Relaxed point defects in LuIn3O6 (R-3)

Each is one defect in a periodic cell, named by the atoms that it adds and removes. Nearby atoms may have rearranged, and its site needn't be the most stable one. Unless it was free, the lattice is the bulk crystal's, which may come from another functional.

One O vacancy (In18Lu6O35, charge +2), loosely relaxed in r2SCAN:
59
Lattice="-8.3142 -4.8002 0 -8.3142 4.8002 0 -2.7714 -1.6001 -9.7471" pbc="T T T"
Lu -16.625 -0.024 -9.386
Lu -11.07 0.004 -9.425
Lu -5.559 0.003 -9.326
O -9.07 0.084 -8.605
O -11.886 -4.626 -8.494
O -9.457 -3.222 -8.524
O -17.447 -1.829 -8.459
O -11.843 -1.803 -8.539
O -6.378 -1.824 -8.491
O -14.669 0.126 -8.451
O -12.216 1.59 -8.485
O -15.019 -3.124 -8.415
In -8.32 -1.679 -7.658
In -13.726 -1.598 -7.74
In -2.786 -1.599 -7.638
In -8.434 1.418 -7.08
In -11.086 -3.202 -6.966
In -13.849 1.598 -6.933
O -10.254 -4.965 -6.07
O -13.109 -2.971 -6.103
O -7.49 -3.029 -6.06
O -9.956 -1.601 -6.092
O -4.406 -1.593 -6.085
O -13.114 -0.235 -6.067
O -7.486 -0.175 -6.109
O -10.256 1.763 -6.094
In -11.091 -0.005 -5.227
In -5.534 0.006 -5.232
In -8.437 -4.612 -5.09
In -2.793 -1.605 -4.521
In -8.313 -1.525 -4.515
In -13.724 -1.596 -4.421
O -11.82 -1.429 -3.652
O -6.355 -1.411 -3.683
O -15.006 -0.041 -3.75
O -9.448 0.048 -3.683
O -3.89 0.033 -3.677
O -11.933 1.414 -3.702
O -6.384 1.477 -3.736
O -9.112 3.399 -3.731
O -9.113 -3.281 -3.563
In -5.553 -3.197 -2.811
In -8.309 1.612 -2.811
In -11.074 -3.202 -2.728
In -16.632 -0.01 -2.076
In -11.064 0.023 -2.117
In -5.537 -0.01 -2.124
O -13.011 0.189 -1.273
O -7.477 0.19 -1.29
O -7.495 3.036 -1.262
O -7.155 -3.269 -1.241
O -4.752 -1.78 -1.233
O -10.331 -1.74 -1.164
O -1.92 0.2 -1.193
O -9.943 1.602 -1.249
O -4.404 1.561 -1.23
Lu -13.837 -1.601 -0.421
Lu -8.3 -1.619 -0.413
Lu -2.782 -1.596 -0.357

One Lu vacancy (In18Lu5O36, charge -3), loosely relaxed in r2SCAN:
59
Lattice="-8.3142 -4.8002 0 -8.3142 4.8002 0 -2.7714 -1.6001 -9.7471" pbc="T T T"
Lu -11.297 0.108 -9.451
Lu -8.118 -4.677 -9.444
Lu -5.532 -0.223 -9.441
O -11.897 -4.627 -8.493
O -14.969 -3.279 -8.502
O -9.45 -3.195 -8.507
O -11.913 -1.786 -8.506
O -17.388 -1.714 -8.492
O -9.222 0.205 -8.505
O -6.492 -1.737 -8.381
O -14.64 0.042 -8.383
O -12.105 1.692 -8.364
In -13.853 -1.683 -7.622
In -8.388 -1.561 -7.642
In -2.702 -1.557 -7.593
In -13.854 1.601 -7.134
In -11.087 -3.204 -6.978
In -8.319 1.605 -6.976
O -10.26 -4.949 -6.052
O -13.02 -3.049 -6.068
O -7.49 -3.041 -6.09
O -9.995 -1.595 -6.096
O -13.039 -0.181 -6.061
O -7.535 -0.146 -6.055
O -15.492 -1.654 -6.033
O -4.413 -1.608 -6.049
O -10.212 1.809 -6.014
In -16.597 -0.007 -5.234
In -11.103 0.033 -5.236
In -5.561 -0.027 -5.236
In -8.325 -1.612 -4.562
In -13.845 -1.601 -4.514
In -2.779 -1.589 -4.459
O -9.134 -3.367 -3.717
O -11.902 -1.424 -3.668
O -6.397 -1.418 -3.709
O -14.984 -0.01 -3.657
O -9.449 -0.025 -3.717
O -3.904 0.046 -3.699
O -11.943 1.418 -3.69
O -6.361 1.424 -3.667
O -9.107 3.365 -3.7
In -11.061 -3.177 -2.781
In -5.582 -3.188 -2.792
In -8.312 1.563 -2.801
In -16.674 -0.037 -2.098
In -5.5 -0.014 -2.1
In -11.094 0.051 -2.1
O -4.861 -1.796 -1.334
O -1.907 0.298 -1.327
O -9.875 1.504 -1.342
O -7.487 3.031 -1.251
O -7.219 -3.26 -1.233
O -10.297 -1.722 -1.227
O -13.031 0.166 -1.247
O -7.434 0.177 -1.232
O -4.43 1.602 -1.242
Lu -8.31 -1.603 -0.379
Lu -13.861 -1.599 -0.325

One Lu vacancy (In18Lu5O36, charge -2, atomic moments summing to 0.9 μB), loosely relaxed in r2SCAN:
59
Lattice="-8.3142 -4.8002 0 -8.3142 4.8002 0 -2.7714 -1.6001 -9.7471" pbc="T T T"
Lu -8.131 -4.688 -9.42
Lu -5.548 -0.207 -9.415
Lu -11.25 0.104 -9.399
O -11.9 -4.626 -8.498
O -14.971 -3.271 -8.511
O -9.451 -3.188 -8.509
O -11.913 -1.789 -8.514
O -17.395 -1.718 -8.498
O -9.205 0.2 -8.508
O -6.486 -1.737 -8.378
O -14.635 0.047 -8.394
O -12.106 1.685 -8.37
In -13.852 -1.679 -7.622
In -8.381 -1.567 -7.628
In -2.708 -1.556 -7.597
In -13.855 1.598 -7.126
In -11.088 -3.202 -6.973
In -8.315 1.609 -6.976
O -10.261 -4.948 -6.053
O -13.021 -3.049 -6.072
O -7.488 -3.038 -6.082
O -9.992 -1.595 -6.088
O -4.413 -1.612 -6.054
O -13.036 -0.178 -6.066
O -7.538 -0.144 -6.05
O -15.496 -1.647 -6.038
O -10.211 1.809 -6.02
In -16.601 -0.004 -5.237
In -11.101 0.035 -5.245
In -5.56 -0.029 -5.248
In -8.324 -1.611 -4.555
In -13.846 -1.596 -4.531
In -2.782 -1.59 -4.481
O -9.135 -3.369 -3.703
O -11.903 -1.428 -3.677
O -6.394 -1.411 -3.698
O -14.983 -0.012 -3.658
O -9.453 -0.015 -3.698
O -3.907 0.031 -3.691
O -11.933 1.421 -3.674
O -6.35 1.427 -3.673
O -9.121 3.37 -3.683
In -11.075 -3.189 -2.805
In -5.58 -3.186 -2.802
In -8.297 1.579 -2.835
In -16.644 -0.03 -2.108
In -11.12 0.01 -2.126
In -5.514 0.008 -2.116
O -4.881 -1.772 -1.315
O -1.891 0.309 -1.313
O -9.873 1.462 -1.316
O -7.203 -3.254 -1.237
O -10.294 -1.748 -1.24
O -13.027 0.18 -1.245
O -7.471 0.189 -1.247
O -4.424 1.603 -1.247
O -7.506 3.017 -1.249
Lu -8.305 -1.618 -0.364
Lu -13.863 -1.594 -0.331

One In vacancy (In17Lu6O36, charge -3), loosely relaxed in r2SCAN:
59
Lattice="-8.3142 -4.8002 0 -8.3142 4.8002 0 -2.7714 -1.6001 -9.7471" pbc="T T T"
Lu -8.351 -4.815 -9.395
Lu -11.051 -0.022 -9.383
Lu -5.54 0.049 -9.356
O -6.473 -1.675 -8.679
O -14.709 0.02 -8.7
O -12.059 1.651 -8.692
O -11.853 -4.631 -8.533
O -14.983 -3.114 -8.508
O -9.452 -3.149 -8.545
O -17.522 -1.803 -8.517
O -11.938 -1.806 -8.535
O -9.073 0.137 -8.514
In -8.214 -1.662 -7.585
In -2.878 -1.651 -7.577
In -13.848 -1.475 -7.576
In -11.083 -3.196 -6.961
In -8.316 1.608 -6.977
O -10.202 -4.944 -6.1
O -13.037 -3.085 -6.104
O -15.525 -1.622 -6.061
O -10.009 -1.558 -6.107
O -7.501 -0.134 -6.066
O -10.229 1.766 -6.061
O -7.618 -2.965 -6.012
O -4.304 -1.511 -6.003
O -13.027 -0.306 -6.001
In -8.254 -4.756 -5.241
In -5.538 -0.06 -5.24
In -11.151 0.032 -5.24
In -13.834 -1.62 -4.527
In -8.347 -1.602 -4.545
In -2.762 -1.561 -4.529
O -9.451 0 -3.668
O -6.357 1.418 -3.669
O -9.129 3.378 -3.676
O -9.151 -3.365 -3.612
O -11.892 -1.425 -3.614
O -6.397 -1.403 -3.632
O -14.996 -0.026 -3.634
O -3.884 0.031 -3.618
O -11.894 1.452 -3.639
In -11.076 -3.186 -2.753
In -5.556 -3.193 -2.843
In -8.312 1.591 -2.811
In -16.653 -0.03 -2.1
In -11.102 0.049 -2.099
In -5.503 -0.004 -2.099
O -7.205 -3.232 -1.26
O -4.749 -1.789 -1.251
O -13.073 0.173 -1.292
O -7.453 0.181 -1.259
O -4.412 1.624 -1.251
O -7.47 2.999 -1.29
O -10.291 -1.72 -1.223
O -1.933 0.213 -1.215
O -9.925 1.588 -1.249
Lu -13.859 -1.592 -0.353
Lu -8.308 -1.599 -0.382
Lu -2.769 -1.596 -0.138

One In vacancy (In17Lu6O36, charge -2, atomic moments summing to 0.9 μB), loosely relaxed in r2SCAN:
59
Lattice="-8.3142 -4.8002 0 -8.3142 4.8002 0 -2.7714 -1.6001 -9.7471" pbc="T T T"
Lu -8.348 -4.809 -9.393
Lu -11.058 -0.021 -9.383
Lu -5.536 0.038 -9.37
O -6.471 -1.682 -8.673
O -14.704 0.026 -8.687
O -12.07 1.651 -8.678
O -11.858 -4.629 -8.526
O -14.986 -3.141 -8.503
O -9.453 -3.146 -8.538
O -17.506 -1.8 -8.509
O -11.94 -1.806 -8.522
O -9.085 0.144 -8.505
In -8.223 -1.643 -7.606
In -2.855 -1.648 -7.602
In -13.869 -1.509 -7.616
In -11.075 -3.202 -6.971
In -8.317 1.609 -6.971
O -10.226 -4.957 -6.095
O -13.028 -3.044 -6.087
O -15.506 -1.617 -6.062
O -9.99 -1.575 -6.096
O -7.505 -0.142 -6.061
O -10.239 1.775 -6.059
O -7.629 -2.981 -6.029
O -4.318 -1.48 -6.022
O -12.99 -0.315 -6.025
In -8.278 -4.779 -5.233
In -11.097 0.032 -5.215
In -5.555 -0.027 -5.223
In -13.854 -1.618 -4.497
In -8.333 -1.602 -4.527
In -2.76 -1.565 -4.513
O -14.993 -0.009 -3.652
O -9.445 -0.003 -3.659
O -11.901 1.446 -3.657
O -6.364 1.415 -3.664
O -9.124 3.376 -3.677
O -9.15 -3.368 -3.628
O -11.898 -1.419 -3.636
O -6.384 -1.406 -3.644
O -3.892 0.031 -3.636
In -11.078 -3.187 -2.761
In -5.553 -3.19 -2.823
In -8.315 1.593 -2.794
In -16.65 -0.026 -2.098
In -11.105 0.047 -2.091
In -5.504 -0.006 -2.09
O -7.205 -3.229 -1.259
O -4.746 -1.789 -1.251
O -13.071 0.173 -1.289
O -7.454 0.182 -1.256
O -4.411 1.623 -1.259
O -7.474 3.005 -1.285
O -10.293 -1.725 -1.232
O -1.936 0.207 -1.227
O -9.932 1.587 -1.246
Lu -13.86 -1.595 -0.352
Lu -8.311 -1.597 -0.384
Lu -2.771 -1.598 -0.15

One interstitial O atom (In18Lu6O37, charge -2), loosely relaxed in r2SCAN:
61
Lattice="-8.3142 -4.8002 0 -8.3142 4.8002 0 -2.7714 -1.6001 -9.7471" pbc="T T T"
Lu -8.318 -4.781 -9.401
Lu -5.603 0.039 -9.44
Lu -11.268 0.005 -9.077
O -12.052 -1.982 -8.659
O -11.92 -4.645 -8.553
O -15.044 -3.151 -8.574
O -9.507 -3.15 -8.58
O -17.511 -1.77 -8.569
O -6.445 -1.741 -8.593
O -12.332 1.814 -8.571
O -9.175 0.201 -8.535
O -14.703 0.215 -8.442
In -13.888 -1.609 -7.654
In -8.352 -1.561 -7.73
In -2.802 -1.569 -7.651
In -11.12 -3.173 -7.011
In -8.331 1.616 -7.048
O -12.465 -0.136 -6.803
In -13.873 1.533 -6.82
O -7.641 -2.924 -6.257
O -10.244 -4.927 -6.105
O -15.504 -1.631 -6.104
O -9.979 -1.588 -6.116
O -4.42 -1.581 -6.075
O -7.492 -0.135 -6.133
O -10.236 1.828 -6.104
O -13.049 -2.981 -6.047
In -8.235 -4.739 -5.302
In -11.08 0.026 -5.247
In -5.562 0.005 -5.234
O -14.334 0.493 -4.866
In -8.304 -1.577 -4.602
In -11.038 3.221 -4.55
In -13.936 -1.602 -4.418
O -9.032 -3.406 -3.682
O -6.371 -1.477 -3.685
O -11.885 -1.418 -3.742
O -9.41 0.006 -3.665
O -3.885 0.007 -3.709
O -11.835 1.443 -3.668
O -6.426 1.35 -3.674
O -9.056 3.389 -3.696
In -11.071 -3.201 -2.867
In -13.885 1.416 -2.895
In -8.325 1.603 -2.658
O -14.657 -0.683 -2.639
In -11.076 -0.01 -2.127
In -5.557 -0.04 -2.139
In -16.662 -0.066 -2.037
O -7.18 -3.251 -1.269
O -10.283 -1.821 -1.344
O -4.772 -1.782 -1.278
O -2.01 0.191 -1.317
O -4.462 1.617 -1.315
O -7.454 0.208 -1.194
O -12.851 0.281 -1.079
O -10.001 1.511 -1.148
O -7.832 2.955 -0.967
Lu -14.02 -1.531 -0.586
Lu -8.318 -1.599 -0.458
Lu -2.81 -1.593 -0.361

One interstitial O atom (In18Lu6O37, charge -1, atomic moments summing to 0.9 μB), loosely relaxed in r2SCAN:
61
Lattice="-8.3142 -4.8002 0 -8.3142 4.8002 0 -2.7714 -1.6001 -9.7471" pbc="T T T"
Lu -8.31 -4.769 -9.37
Lu -5.596 0.033 -9.429
Lu -11.123 -0.031 -9.295
O -11.9 -4.649 -8.577
O -15.038 -3.13 -8.606
O -9.489 -3.138 -8.574
O -11.99 -1.881 -8.597
O -17.506 -1.774 -8.579
O -6.375 -1.776 -8.552
O -9.099 0.191 -8.586
O -14.672 0.197 -8.481
O -12.267 1.617 -8.487
In -13.884 -1.615 -7.681
In -8.317 -1.57 -7.719
In -2.807 -1.604 -7.682
In -8.32 1.613 -7.054
In -11.111 -3.186 -7.012
In -13.879 1.558 -6.889
O -12.893 -0.242 -6.256
O -7.585 -2.982 -6.232
O -7.494 -0.157 -6.151
O -10.277 -4.959 -6.136
O -13.051 -3.042 -6.123
O -15.518 -1.602 -6.125
O -9.969 -1.585 -6.145
O -4.428 -1.606 -6.095
O -10.249 1.789 -6.131
In -8.325 -4.773 -5.297
In -11.055 0.013 -5.244
In -5.559 0.004 -5.249
In -13.865 -1.56 -4.555
In -8.291 -1.597 -4.594
In -2.757 -1.591 -4.57
O -14.681 0.511 -4.413
O -9.106 -3.382 -3.691
O -11.873 -1.415 -3.724
O -6.368 -1.415 -3.681
O -9.398 0.008 -3.696
O -3.882 0.002 -3.708
O -11.855 1.447 -3.681
O -6.386 1.39 -3.729
O -9.103 3.403 -3.714
In -11.091 -3.194 -2.846
In -13.828 1.58 -2.792
In -8.293 1.63 -2.77
O -14.724 -0.846 -2.679
In -11.053 0 -2.152
In -5.548 0.011 -2.159
In -8.354 -4.811 -2.108
O -7.164 -3.241 -1.282
O -10.285 -1.792 -1.307
O -1.978 0.198 -1.277
O -4.439 1.617 -1.3
O -4.759 -1.725 -1.239
O -7.464 0.216 -1.238
O -9.958 1.54 -1.228
O -12.873 0.325 -1.144
O -7.767 3.015 -1.041
Lu -13.951 -1.506 -0.579
Lu -8.316 -1.606 -0.446
Lu -11.078 3.188 -0.37

One interstitial Lu atom (In18Lu7O36, charge +3), loosely relaxed in r2SCAN:
61
Lattice="-8.3142 -4.8002 0 -8.3142 4.8002 0 -2.7714 -1.6001 -9.7471" pbc="T T T"
Lu -11.1 0.001 -9.517
Lu -5.542 -0.003 -9.507
Lu -16.598 -0.004 -9.155
O -12.162 1.788 -8.881
O -6.509 -1.805 -8.793
O -14.501 0.061 -8.765
O -11.935 -4.62 -8.5
O -15.001 -3.258 -8.514
O -9.452 -3.171 -8.464
O -17.422 -1.823 -8.465
O -11.912 -1.769 -8.546
O -9.17 0.194 -8.55
In -13.852 -1.684 -7.718
In -2.734 -1.574 -7.73
In -8.341 -1.543 -7.715
Lu -13.798 1.631 -7.565
In -11.089 -3.19 -6.992
In -8.316 1.584 -6.959
O -10.297 -4.988 -6.134
O -7.318 -3.106 -6.143
O -13.011 -2.967 -6.11
O -4.527 -1.688 -6.114
O -15.468 -1.563 -6.135
O -9.911 -1.638 -6.12
O -7.48 -0.221 -6.119
O -13.043 -0.004 -6.108
O -10.318 1.779 -6.132
In -8.362 -4.813 -5.288
In -11.035 -0.046 -5.316
In -5.525 0.06 -5.314
In -5.532 -3.195 -4.896
In -13.86 -1.647 -4.556
In -8.357 -1.577 -4.56
In -11.036 3.222 -4.584
O -11.907 -1.387 -3.754
O -9.483 0.025 -3.762
O -6.383 1.371 -3.772
O -9.091 -3.389 -3.737
O -6.368 -1.6 -3.696
O -3.926 -0.031 -3.732
O -14.858 0.092 -3.698
O -12.071 1.53 -3.657
O -9.095 3.382 -3.746
In -11.082 -3.186 -2.912
In -8.308 1.578 -2.893
In -5.606 -3.231 -2.303
In -11.073 -0.058 -2.168
In -16.657 -0.028 -2.152
In -5.55 0.067 -2.165
O -1.973 0.213 -1.411
O -9.94 1.553 -1.413
O -4.406 1.646 -1.367
O -7.468 3.008 -1.384
O -10.238 -1.793 -1.32
O -7.487 0.166 -1.33
O -4.909 -1.68 -1.125
O -12.915 0.196 -1.113
O -7.237 -3.391 -1.018
Lu -2.806 -1.615 -0.768
Lu -13.866 -1.61 -0.384
Lu -8.3 -1.603 -0.371

One interstitial In atom (In19Lu6O36, charge +3), relaxed in r2SCAN:
61
Lattice="-8.3142 -4.8002 0 -8.3142 4.8002 0 -2.7714 -1.6001 -9.7471" pbc="T T T"
Lu -11.098 -0.006 -9.44
Lu -5.537 -0.002 -9.436
Lu -16.603 -0.002 -9.097
O -12.173 1.772 -8.782
O -6.493 -1.809 -8.706
O -14.505 0.071 -8.682
O -14.995 -3.25 -8.452
O -11.913 -1.779 -8.488
O -9.16 0.187 -8.488
O -11.926 -4.627 -8.446
O -9.455 -3.171 -8.409
O -17.426 -1.823 -8.403
In -11.059 3.211 -7.659
In -13.85 -1.67 -7.646
In -8.33 -1.554 -7.648
In -13.812 1.621 -7.494
In -11.09 -3.195 -6.933
In -8.313 1.579 -6.9
O -10.308 -4.996 -6.069
O -7.321 -3.127 -6.122
O -4.545 -1.706 -6.102
O -15.468 -1.576 -6.064
O -9.911 -1.644 -6.058
O -7.486 -0.225 -6.054
O -13.036 -0.006 -6.1
O -10.308 1.777 -6.066
O -13.013 -2.976 -6.047
In -11.037 -0.045 -5.263
In -5.531 0.043 -5.262
In -8.366 -4.827 -5.238
In -13.854 1.585 -4.879
In -13.868 -1.667 -4.489
In -8.359 -1.574 -4.495
In -11.033 3.208 -4.518
O -9.088 -3.394 -3.69
O -6.359 -1.615 -3.663
O -11.913 -1.393 -3.703
O -9.487 0.024 -3.699
O -3.929 -0.041 -3.687
O -14.853 0.085 -3.652
O -6.387 1.355 -3.706
O -9.092 3.378 -3.685
O -12.076 1.508 -3.634
In -11.082 -3.196 -2.857
In -8.311 1.577 -2.823
In -13.904 1.572 -2.264
In -11.072 -0.062 -2.109
In -16.652 -0.028 -2.096
In -5.546 0.06 -2.104
O -1.971 0.209 -1.352
O -10.238 -1.801 -1.269
O -7.485 0.163 -1.266
O -9.944 1.553 -1.347
O -4.402 1.641 -1.304
O -7.473 3.009 -1.31
O -4.892 -1.683 -1.074
O -12.909 0.198 -1.052
O -7.226 -3.386 -0.974
Lu -2.793 -1.613 -0.66
Lu -13.862 -1.61 -0.32
Lu -8.301 -1.609 -0.315

One interstitial In atom (In19Lu6O36, charge +1), relaxed in r2SCAN:
61
Lattice="-8.3142 -4.8002 0 -8.3142 4.8002 0 -2.7714 -1.6001 -9.7471" pbc="T T T"
Lu -11.096 -0.008 -9.434
Lu -5.539 0.005 -9.433
Lu -16.606 -0.003 -9.091
O -12.176 1.768 -8.803
O -6.484 -1.807 -8.722
O -14.506 0.081 -8.702
O -11.926 -4.623 -8.463
O -14.992 -3.238 -8.474
O -11.912 -1.784 -8.502
O -9.154 0.178 -8.503
O -9.462 -3.165 -8.43
O -17.437 -1.829 -8.422
In -2.755 -1.59 -7.654
In -13.849 -1.659 -7.642
In -8.325 -1.561 -7.643
In -13.81 1.625 -7.489
In -11.091 -3.195 -6.928
In -8.313 1.583 -6.897
O -10.308 -4.994 -6.08
O -7.349 -3.109 -6.144
O -13.017 -2.979 -6.06
O -4.517 -1.692 -6.119
O -15.477 -1.572 -6.09
O -9.912 -1.644 -6.066
O -7.488 -0.22 -6.073
O -13.036 -0.037 -6.124
O -10.307 1.774 -6.086
In -11.039 -0.049 -5.264
In -5.528 0.039 -5.261
In -8.368 -4.822 -5.238
In -13.854 1.579 -4.879
In -13.871 -1.667 -4.491
In -8.352 -1.572 -4.495
In -11.033 3.203 -4.516
O -9.086 -3.392 -3.669
O -11.91 -1.399 -3.687
O -9.484 0.022 -3.69
O -3.92 -0.044 -3.661
O -6.386 1.355 -3.695
O -9.093 3.376 -3.672
O -6.355 -1.585 -3.642
O -14.878 0.068 -3.631
O -12.048 1.491 -3.609
In -11.08 -3.198 -2.86
In -8.311 1.575 -2.828
In -5.593 -3.227 -2.268
In -11.079 -0.055 -2.116
In -16.641 -0.027 -2.099
In -5.548 0.051 -2.11
O -10.245 -1.79 -1.254
O -7.486 0.167 -1.253
O -1.96 0.216 -1.332
O -9.938 1.548 -1.326
O -4.406 1.631 -1.284
O -7.473 3.004 -1.292
O -4.892 -1.689 -1.052
O -7.224 -3.381 -0.952
O -12.919 0.199 -1.036
Lu -2.791 -1.611 -0.667
Lu -13.86 -1.614 -0.324
Lu -8.304 -1.606 -0.321

One interstitial In atom (In19Lu6O36, charge +2, atomic moments summing to 0.8 μB), relaxed in r2SCAN:
61
Lattice="-8.3142 -4.8002 0 -8.3142 4.8002 0 -2.7714 -1.6001 -9.7471" pbc="T T T"
Lu -11.096 -0.007 -9.438
Lu -5.538 0 -9.435
Lu -16.605 -0.004 -9.093
O -12.174 1.769 -8.793
O -6.487 -1.81 -8.714
O -14.505 0.074 -8.694
O -11.926 -4.625 -8.454
O -14.993 -3.247 -8.462
O -11.913 -1.781 -8.495
O -9.157 0.181 -8.495
O -9.458 -3.168 -8.42
O -17.432 -1.827 -8.412
In -11.065 3.21 -7.656
In -13.85 -1.666 -7.644
In -8.325 -1.558 -7.644
In -13.809 1.619 -7.492
In -11.09 -3.195 -6.931
In -8.314 1.58 -6.898
O -10.308 -4.995 -6.075
O -7.333 -3.119 -6.135
O -13.014 -2.975 -6.054
O -4.532 -1.699 -6.111
O -15.473 -1.575 -6.078
O -9.911 -1.644 -6.062
O -7.486 -0.223 -6.062
O -13.037 -0.018 -6.11
O -10.309 1.775 -6.076
In -11.039 -0.048 -5.264
In -5.528 0.044 -5.263
In -8.367 -4.823 -5.239
In -13.855 1.587 -4.878
In -13.87 -1.665 -4.49
In -8.357 -1.571 -4.493
In -11.032 3.206 -4.516
O -9.087 -3.392 -3.68
O -6.357 -1.6 -3.65
O -11.912 -1.394 -3.695
O -9.487 0.025 -3.694
O -3.925 -0.042 -3.675
O -6.386 1.355 -3.701
O -9.091 3.378 -3.679
O -14.866 0.08 -3.644
O -12.065 1.501 -3.62
In -11.082 -3.196 -2.859
In -8.31 1.577 -2.825
In -13.905 1.57 -2.265
In -11.076 -0.058 -2.113
In -16.647 -0.027 -2.099
In -5.547 0.054 -2.109
O -10.242 -1.796 -1.261
O -7.485 0.164 -1.26
O -1.966 0.212 -1.343
O -9.941 1.551 -1.337
O -4.404 1.635 -1.294
O -7.472 3.008 -1.302
O -4.892 -1.687 -1.062
O -7.225 -3.384 -0.963
O -12.914 0.197 -1.043
Lu -2.792 -1.612 -0.664
Lu -13.861 -1.614 -0.321
Lu -8.303 -1.608 -0.317

O in place of one Lu atom (In18Lu5O37, charge +1, atomic moments summing to 1.7 μB), loosely relaxed in r2SCAN:
60
Lattice="-8.3142 -4.8002 0 -8.3142 4.8002 0 -2.7714 -1.6001 -9.7471" pbc="T T T"
Lu -16.483 0.039 -9.356
Lu -5.577 -0.023 -9.351
Lu -11.245 0.099 -9.379
O -11.868 -4.645 -8.585
O -9.413 -3.161 -8.569
O -14.99 -3.196 -8.529
O -11.925 -1.804 -8.537
O -17.401 -1.71 -8.496
O -9.183 0.218 -8.502
O -12.144 1.696 -8.356
O -6.445 -1.647 -8.264
O -14.678 0.12 -8.334
In -13.848 -1.625 -7.621
In -8.425 -1.568 -7.582
In -2.719 -1.542 -7.59
In -11.1 -3.192 -7.001
In -5.536 -3.197 -7.032
In -8.323 1.607 -6.956
O -10.273 -4.931 -6.072
O -13.033 -3.048 -6.112
O -15.507 -1.647 -6.054
O -9.985 -1.631 -6.05
O -13.016 -0.171 -6.051
O -7.503 -3.019 -5.999
O -4.404 -1.6 -6.022
O -7.516 -0.174 -6.044
O -10.219 1.804 -6.024
In -16.629 -0.025 -5.267
In -5.543 -0.016 -5.26
In -11.077 0.029 -5.233
In -13.86 -1.608 -4.581
In -8.292 -1.644 -4.484
In -2.785 -1.576 -4.498
O -11.947 -1.369 -3.669
O -9.433 -0.053 -3.669
O -15.003 -0.04 -3.697
O -3.917 0.06 -3.678
O -6.395 1.447 -3.704
O -6.312 -1.424 -3.572
O -11.892 1.454 -3.624
O -9.153 3.396 -3.648
O -9.162 -3.412 -3.55
In -11.15 -3.125 -2.883
In -13.859 1.513 -2.908
In -8.334 1.597 -2.828
In -16.567 -0.01 -2.163
In -5.555 0.136 -2.182
In -11.098 -0.033 -2.108
O -7.081 -3.175 -1.295
O -10.275 -1.906 -1.274
O -9.852 1.399 -1.288
O -4.255 -1.465 -1.159
O -2.288 -0.129 -1.24
O -7.421 0.229 -1.239
O -13.012 0.253 -1.245
O -4.41 1.632 -1.244
O -7.566 3.082 -1.218
O -2.918 -1.303 -0.791
Lu -8.284 -1.576 -0.398
Lu -13.9 -1.57 -0.34

O in place of one Lu atom (In18Lu5O37, charge -1), loosely relaxed in r2SCAN:
60
Lattice="-8.3142 -4.8002 0 -8.3142 4.8002 0 -2.7714 -1.6001 -9.7471" pbc="T T T"
Lu -5.537 -0.197 -9.374
Lu -16.467 0.041 -9.352
Lu -11.28 0.126 -9.39
O -11.864 -4.631 -8.506
O -14.983 -3.274 -8.499
O -9.415 -3.169 -8.545
O -11.913 -1.782 -8.517
O -17.4 -1.723 -8.485
O -9.234 0.209 -8.484
O -6.489 -1.727 -8.352
O -14.656 0.045 -8.365
O -12.113 1.698 -8.345
In -13.852 -1.677 -7.612
In -8.376 -1.557 -7.594
In -2.715 -1.561 -7.551
In -5.547 -3.202 -7.11
In -11.077 -3.195 -6.972
In -8.313 1.601 -6.943
O -13.017 -3.057 -6.081
O -9.979 -1.605 -6.061
O -13.035 -0.182 -6.055
O -10.263 -4.934 -6.036
O -7.473 -3.022 -6.026
O -15.501 -1.646 -6.03
O -4.414 -1.62 -6.015
O -7.534 -0.151 -6.002
O -10.203 1.813 -5.986
In -16.604 -0.001 -5.226
In -11.096 0.028 -5.245
In -5.549 -0.027 -5.246
In -13.845 -1.615 -4.543
In -8.306 -1.599 -4.505
In -2.779 -1.585 -4.445
O -9.108 -3.357 -3.651
O -11.911 -1.444 -3.665
O -3.923 0.038 -3.664
O -11.928 1.401 -3.676
O -6.382 1.43 -3.68
O -9.126 3.398 -3.662
O -6.338 -1.422 -3.591
O -14.994 -0.051 -3.645
O -9.453 -0.011 -3.65
In -13.866 1.534 -2.869
In -11.068 -3.193 -2.792
In -8.333 1.617 -2.824
In -5.553 0.061 -2.153
In -8.306 -4.789 -2.092
In -11.127 -0.032 -2.125
O -7.079 -3.148 -1.267
O -4.35 -1.788 -1.292
O -2.92 -1.659 -1.329
O -1.905 0.28 -1.299
O -10.068 1.584 -1.3
O -10.301 -1.763 -1.22
O -13.048 0.189 -1.243
O -7.489 0.215 -1.249
O -4.435 1.556 -1.215
O -7.533 3.036 -1.231
Lu -8.318 -1.594 -0.355
Lu -13.87 -1.618 -0.31

O in place of one Lu atom (In18Lu5O37, charge -3), loosely relaxed in r2SCAN:
60
Lattice="-8.3142 -4.8002 0 -8.3142 4.8002 0 -2.7714 -1.6001 -9.7471" pbc="T T T"
Lu -11.313 0.177 -9.456
Lu -8.151 -4.672 -9.429
Lu -5.549 -0.154 -9.392
O -11.904 -4.608 -8.463
O -14.983 -3.234 -8.487
O -9.466 -3.166 -8.513
O -11.93 -1.752 -8.524
O -17.423 -1.705 -8.482
O -9.224 0.224 -8.501
O -14.683 0.072 -8.353
O -6.466 -1.697 -8.335
O -12.005 1.589 -8.098
In -13.857 -1.643 -7.617
In -8.39 -1.545 -7.641
In -2.711 -1.522 -7.532
In -5.555 -3.186 -7.099
In -11.102 -3.171 -6.979
In -8.326 1.626 -6.966
O -13.037 -3.038 -6.081
O -7.513 -3.026 -6.082
O -10.006 -1.565 -6.11
O -10.278 -4.908 -6.018
O -15.511 -1.635 -6.022
O -4.422 -1.592 -6.001
O -13.076 -0.177 -6.032
O -7.55 -0.126 -6.041
O -10.171 1.858 -5.938
In -11.12 0.075 -5.301
In -16.614 0.005 -5.209
In -5.567 -0.014 -5.231
In -8.355 -1.609 -4.561
In -13.86 -1.586 -4.522
In -2.793 -1.585 -4.41
O -9.14 -3.369 -3.699
O -11.903 -1.456 -3.715
O -6.43 -1.4 -3.705
O -9.489 -0.016 -3.729
O -3.902 0.044 -3.658
O -11.996 1.413 -3.688
O -6.323 1.421 -3.687
O -9.108 3.346 -3.684
O -15.01 -0.022 -3.639
In -8.262 1.531 -2.881
In -11.057 -3.179 -2.762
In -5.658 -3.175 -2.78
In -11.213 -0.019 -2.198
In -5.505 0.003 -2.083
In -16.717 -0.12 -2.043
O -9.861 1.344 -1.403
O -4.932 -1.793 -1.322
O -7.467 0.169 -1.276
O -7.41 2.957 -1.317
O -7.263 -3.291 -1.214
O -10.33 -1.657 -1.23
O -13.065 0.182 -1.243
O -1.868 0.44 -1.25
O -4.434 1.619 -1.224
O -10.11 2.788 -0.995
Lu -8.334 -1.595 -0.388
Lu -13.864 -1.585 -0.31
